Relaxed surfaces of Ca4SnN4 (P-1)

Miller indices refer to the conventional cell with roughly a = 6.1 Å, b = 6.1 Å, c = 9.2 Å, alpha = 84.5°, beta = 70.7°, gamma = 68.5°. A slab's termination, or an adsorbate's site, needn't be the most stable one. Unless it was free, the lattice is the bulk crystal's, which may come from another functional.

A (111) slab (24 Ca, 24 N and 6 Sn atoms), relaxed in r2SCAN:
54
Lattice="6.8614 0 0 1.4752 9.1327 0 0 0 28.7682" pbc="T T F"
Sn 1.621 0.675 7.841
Ca 4.966 0.218 7.957
N 6.767 1.716 8.23
N 3.273 1.86 8.194
N 3.28 7.946 8.475
Ca 5.146 3.38 8.652
Ca 1.488 3.52 8.805
N 6.653 5.122 9.159
Ca 1.443 6.818 9.522
Ca 4.905 6.696 9.573
N 6.543 8.46 10.125
Ca 3.329 1.067 10.6
Ca 6.647 1.22 10.693
N 3.106 5.823 10.938
N 4.937 2.81 11.124
N 1.574 2.75 11.153
Ca 6.698 4.491 11.372
Sn 3.241 3.928 11.724
Sn 6.528 8.105 12.26
Ca 3.052 7.537 12.656
N 3.345 0.073 12.876
N 6.715 0.142 12.878
N 6.644 6.228 13.078
Ca 1.644 1.686 13.392
Ca 4.962 1.835 13.502
N 3.237 3.6 13.836
Ca 1.43 5.149 14.39
Ca 4.897 5.278 14.379
N 3.091 6.827 14.932
Ca 8.226 8.592 15.266
Ca 4.683 8.74 15.376
N 6.545 4.199 15.69
N 1.507 1.222 15.892
N 4.999 1.153 15.891
Ca 3.275 2.89 16.112
Sn 6.661 2.321 16.508
Sn 3.087 6.499 17.044
Ca 6.491 5.936 17.397
N 1.39 7.617 17.644
N 4.754 7.677 17.615
N 3.222 4.604 17.83
Ca 5.067 0.075 18.075
Ca 1.524 0.227 18.168
N 6.646 1.967 18.643
Ca 4.884 3.609 19.246
Ca 1.422 3.731 19.195
N 6.536 5.304 19.61
Ca 4.84 6.907 19.963
Ca 1.182 7.047 20.116
N 3.048 2.481 20.293
N 6.421 8.711 20.538
N 3.054 8.567 20.574
Ca 6.748 1.076 20.811
Sn 3.232 0.619 20.927

A (01-1) slab (24 Ca, 24 N and 6 Sn atoms), relaxed in r2SCAN:
54
Lattice="6.0906 0 0 0.9704 10.1511 0 0 0 28.8341" pbc="T T F"
Ca 6.256 7.774 7.509
N 5.221 5.79 7.906
Ca 4.433 3.647 7.997
Ca 3.087 9.404 8.521
N 5.393 9.692 8.457
Ca 1.161 4.916 8.686
N 2.107 7.24 8.698
N 6.19 2.773 9.133
Sn 3.882 6.303 9.417
Sn 5.414 0.861 9.691
N 3.145 4.346 9.899
Ca 2.11 2.264 10.479
N 2.057 10.125 10.506
Ca 0.911 7.94 10.722
N 4.763 7.062 11.123
Ca 5.194 3.571 11.264
N 4.283 1.259 11.445
Ca 3.912 9.318 11.686
Ca 2.541 5.122 12.242
N 1.194 3.039 12.569
Ca 0.273 0.722 12.767
N 1.504 7.207 12.918
Ca 5.362 6.493 13.29
Ca 3.339 1.986 13.506
N 4.373 4.286 13.496
N 3.248 9.991 13.936
Sn 6.122 3.388 14.325
Sn 2.46 8.1 14.51
N 5.334 1.497 14.898
N 4.209 7.201 15.338
Ca 5.243 9.502 15.328
Ca 3.22 4.995 15.544
N 0.988 4.281 15.916
Ca 1.248 0.615 16.067
N 1.298 8.449 16.265
Ca 6.041 6.366 16.593
Ca 4.67 2.17 17.148
N 3.328 0.078 17.39
Ca 3.388 7.917 17.57
N 3.819 4.426 17.711
Ca 1.58 3.548 18.113
N 0.434 1.363 18.328
Ca 6.472 9.223 18.355
N 5.437 7.142 18.935
Sn 2.198 0.475 19.144
Sn 4.7 5.185 19.417
N 2.392 8.715 19.701
N 6.475 4.248 20.136
Ca 1.33 6.571 20.148
Ca 5.495 2.084 20.313
N 3.189 1.796 20.377
Ca 4.15 7.841 20.837
N 3.361 5.698 20.928
Ca 2.326 3.714 21.325

A (113) slab (32 Ca, 32 N and 8 Sn atoms), relaxed in r2SCAN with the first 24 atoms held:
72
Lattice="6.8614 0 0 1.4965 15.5462 0 0 0 26.259" pbc="T T F"
N 4.82 0.842 11.599
N 1.33 0.9 11.636
N 1.289 7.233 11.703
N 4.591 13.255 11.786
N 3.053 4.042 11.853
N 6.424 4.1 11.89
N 4.703 9.748 12.645
Ca 3.124 1.822 12.963
Sn 4.718 4.61 13.045
Ca 1.328 5.298 13.047
Ca 6.431 1.867 13.139
Ca 6.339 8.101 13.119
Ca 2.961 8.217 13.174
Ca 1.11 11.021 13.246
Sn 4.581 11.709 13.248
Ca 2.868 14.452 13.154
Ca 6.176 14.497 13.33
N 4.596 6.571 13.648
N 2.875 12.218 14.403
N 6.247 12.277 14.44
N 4.709 3.063 14.508
N 1.149 9.086 14.59
N 7.969 15.418 14.658
N 4.48 15.477 14.694
Ca 6.501 3.903 7.7
Sn 3.057 4.012 7.717
Ca 4.734 0.85 7.754
Ca 1.404 7.187 7.753
Ca 1.204 0.555 7.925
Ca 4.754 7.299 7.949
N 2.999 1.932 8.643
N 6.433 1.892 8.844
N 1.404 4.986 8.756
N 4.725 5.024 8.754
N 6.573 8.03 9.033
N 4.823 11.629 9.045
N 3.003 8.093 9.101
N 1.634 14.315 9.302
Ca 2.967 12.331 10.005
Ca 6.586 12.466 10.004
Ca 4.856 9.638 10.063
Sn 1.329 8.82 10.233
Ca 4.718 3.012 10.311
Ca 6.578 5.938 10.284
Ca 1.384 3.02 10.408
Ca 3.008 5.989 10.352
Sn 6.514 0.362 10.479
Ca 4.503 15.24 10.537
N 1.227 10.768 10.845
N 1.384 5.607 15.428
Ca 4.837 1.065 15.792
Ca 8.015 13.252 15.757
Sn 1.278 0.399 15.887
N 1.025 2.419 15.928
Ca 2.786 3.813 15.884
Ca 6.467 4.086 15.906
Ca 6.258 10.341 15.908
Ca 4.486 13.299 15.928
Sn 1.098 7.537 16.03
Ca 2.709 10.396 16.047
Ca 4.365 6.894 16.072
N 6.223 8.116 17.131
N 2.726 8.231 17.248
N 2.762 14.333 17.187
N 4.516 11.216 17.507
N 7.865 11.243 17.538
N 4.525 4.881 17.602
N 4.568 3.792 17.985
Ca 4.526 9.029 18.382
Ca 1.001 9.094 18.55
Ca 2.735 12.655 18.568
Sn 6.175 11.965 18.665

A (113) slab (32 Ca, 32 N and 8 Sn atoms), relaxed in r2SCAN with the first 24 atoms held:
72
Lattice="6.8614 0 0 1.4965 15.5462 0 0 0 26.259" pbc="T T F"
N 4.82 0.842 11.599
N 1.33 0.9 11.636
N 1.289 7.233 11.703
N 4.591 13.255 11.786
N 3.053 4.042 11.853
N 6.424 4.1 11.89
N 4.703 9.748 12.645
Ca 3.124 1.822 12.963
Sn 4.718 4.61 13.045
Ca 1.328 5.298 13.047
Ca 6.431 1.867 13.139
Ca 6.339 8.101 13.119
Ca 2.961 8.217 13.174
Ca 1.11 11.021 13.246
Sn 4.581 11.709 13.248
Ca 2.868 14.452 13.154
Ca 6.176 14.497 13.33
N 4.596 6.571 13.648
N 2.875 12.218 14.403
N 6.247 12.277 14.44
N 4.709 3.063 14.508
N 1.149 9.086 14.59
N 7.969 15.418 14.658
N 4.48 15.477 14.694
Ca 4.732 0.878 7.732
Ca 6.503 3.902 7.699
Sn 3.055 4.012 7.717
Ca 1.403 7.186 7.756
Ca 1.197 0.561 7.922
Ca 4.754 7.299 7.951
N 2.995 1.933 8.645
N 1.404 4.988 8.757
N 4.724 5.025 8.753
N 6.431 1.894 8.851
N 6.573 8.033 9.034
N 3.005 8.097 9.101
N 4.826 11.638 9.052
N 1.646 14.313 9.309
Ca 2.968 12.333 10.014
Ca 6.593 12.472 10.009
Ca 4.859 9.639 10.071
Sn 1.33 8.821 10.235
Ca 4.717 3.012 10.313
Ca 6.577 5.937 10.285
Ca 1.381 3.02 10.409
Ca 3.009 5.987 10.352
Sn 6.513 0.365 10.477
Ca 4.502 15.247 10.53
N 1.226 10.77 10.845
N 1.374 5.612 15.42
Ca 4.832 1.071 15.792
Ca 8.014 13.254 15.759
Sn 1.278 0.4 15.883
N 1.032 2.419 15.904
Ca 2.783 3.82 15.88
Ca 6.473 4.084 15.903
Ca 6.261 10.344 15.911
Ca 4.488 13.3 15.929
Sn 1.102 7.539 16.032
Ca 2.711 10.397 16.048
Ca 4.378 6.889 16.082
N 6.23 8.126 17.137
N 2.733 8.232 17.248
N 2.763 14.335 17.185
N 4.54 4.85 17.545
N 4.518 11.222 17.506
N 7.869 11.247 17.54
N 4.573 3.749 17.909
Ca 4.531 9.035 18.383
Ca 1.007 9.097 18.551
Ca 2.738 12.658 18.567
Sn 6.177 11.957 18.673

A (100) slab (16 Ca, 16 N and 4 Sn atoms), relaxed in r2SCAN:
36
Lattice="6.0786 0 0 0.6928 9.1329 0 0 0 25.2322" pbc="T T F"
Ca 6.013 4.957 7.661
N 5.16 6.827 8.444
Ca 5.99 1.186 8.525
N 2.046 0.59 8.718
Ca 2.921 2.756 8.904
N 1.875 4.899 8.885
N 5.196 3.336 9.361
Sn 4.206 8.417 9.358
Ca 1.158 7.169 9.556
Ca 4.008 5.498 10.071
N 5.185 0.147 10.412
Sn 0.804 4.143 10.512
N 3.151 7.537 10.983
N 2.174 2.792 11.349
Ca 1.297 0.491 11.363
Ca 4.465 2.161 11.51
N 6.118 5.647 11.687
Ca 5.218 7.762 12.3
Ca 2.129 6.681 12.932
N 1.229 8.796 13.545
Ca 2.19 3.149 13.722
N 4.48 2.518 13.883
Ca 5.357 4.819 13.87
N 4.196 6.906 14.249
Sn 5.85 1.167 14.72
N 1.47 5.162 14.82
Ca 3.339 8.945 15.161
Ca 6.189 7.273 15.676
N 1.458 1.974 15.871
Sn 3.141 6.026 15.874
N 4.779 0.41 16.347
Ca 3.734 2.554 16.328
N 4.608 4.72 16.514
Ca 0.664 4.124 16.707
N 2.187 7.616 16.788
Ca 0.642 0.353 17.571

A (001) slab (48 Ca, 48 N and 12 Sn atoms), relaxed in r2SCAN with the first 42 atoms held:
108
Lattice="10.0504 0 0 5.0033 10.292 0 0 0 31.1647" pbc="T T F"
Ca 8.079 0.292 12.968
Ca 3.046 3.723 12.968
Ca 8.064 7.154 12.968
Ca 2.993 0.415 13.139
Ca 8.011 3.846 13.139
Ca 13.029 7.277 13.139
N 0.49 0.368 13.285
N 5.543 0.427 13.349
N 5.508 3.799 13.285
N 10.561 3.858 13.349
N 10.526 7.23 13.285
N 5.529 7.289 13.349
Sn 5.318 2.133 14.592
Sn 10.336 5.564 14.592
Sn 5.303 8.995 14.592
N 3.218 2.138 14.942
N 8.236 5.569 14.942
N 13.254 8.999 14.942
Ca 10.913 2.094 14.978
Ca 5.88 5.525 14.978
Ca 10.898 8.956 14.978
N 6.608 2.258 16.187
N 11.626 5.688 16.187
N 6.594 9.119 16.187
Ca 8.177 0.519 16.602
Ca 3.144 3.95 16.602
Ca 8.162 7.38 16.602
Ca 3.217 0.466 16.712
Ca 8.235 3.897 16.712
Ca 13.253 7.327 16.712
N 9.804 2.158 17.127
N 4.771 5.589 17.127
N 9.789 9.019 17.127
Ca 5.499 2.321 18.337
Ca 10.517 5.752 18.337
Ca 5.485 9.183 18.337
N 3.144 2.277 18.372
N 8.161 5.708 18.372
N 13.179 9.139 18.372
Sn 11.094 2.282 18.723
Sn 6.062 5.713 18.723
Sn 11.079 9.144 18.723
Ca 11.444 5.169 7.726
N 8.304 0.087 7.756
N 3.301 3.937 7.754
Ca 11.391 9.151 7.777
Ca 5.01 2.208 7.971
N 9.69 7.216 8.017
Ca 10.055 1.791 8.061
Ca 5.035 8.996 8.078
Ca 5.082 5.282 8.201
N 10.103 6.848 9.07
N 1.25 0.277 9.212
N 6.273 3.612 9.225
N 5.15 0.254 9.344
N 10.183 3.789 9.37
N 5.331 7.189 9.604
Ca 7.716 7.246 9.765
Ca 7.562 0.507 9.85
Ca 2.546 3.607 9.856
Sn 13.211 7.201 9.978
Sn 3.131 0.282 10.07
Sn 8.143 3.806 10.078
N 2.985 5.531 11.305
N 8.031 5.494 11.324
N 12.986 8.881 11.283
N 3.076 1.968 11.37
N 8.114 2.148 11.425
Ca 5.527 2.183 11.437
Ca 10.51 5.532 11.434
N 8.061 8.924 11.386
Ca 5.531 8.975 11.414
Ca 10.493 2.064 11.646
Ca 5.478 5.57 11.61
Ca 10.464 9.001 11.675
N 0.853 0.612 20.02
N 5.849 0.557 19.958
N 5.871 4.042 20.02
N 10.867 3.988 19.958
N 5.834 7.419 19.958
N 10.888 7.473 20.02
Ca 8.385 0.566 20.19
Ca 3.352 3.997 20.19
Ca 8.37 7.428 20.189
Ca 3.324 0.687 20.338
Ca 8.343 4.117 20.338
Ca 13.36 7.548 20.338
Ca 5.883 2.277 21.665
Ca 10.902 5.707 21.665
Ca 5.868 9.138 21.664
Ca 10.846 2.348 21.82
Ca 5.812 5.778 21.82
Ca 10.831 9.209 21.82
N 8.353 2.337 22.001
N 3.343 2.38 22.031
N 3.32 5.768 22.001
N 8.361 5.811 22.031
N 8.338 9.198 22.002
N 13.379 9.241 22.031
Sn 8.016 0.653 23.31
Sn 2.985 4.083 23.311
Sn 8.001 7.514 23.309
N 5.967 0.648 23.408
N 10.986 4.079 23.407
N 5.953 7.51 23.408
Ca 3.775 0.662 23.649
Ca 8.793 4.091 23.649
Ca 3.76 7.522 23.649
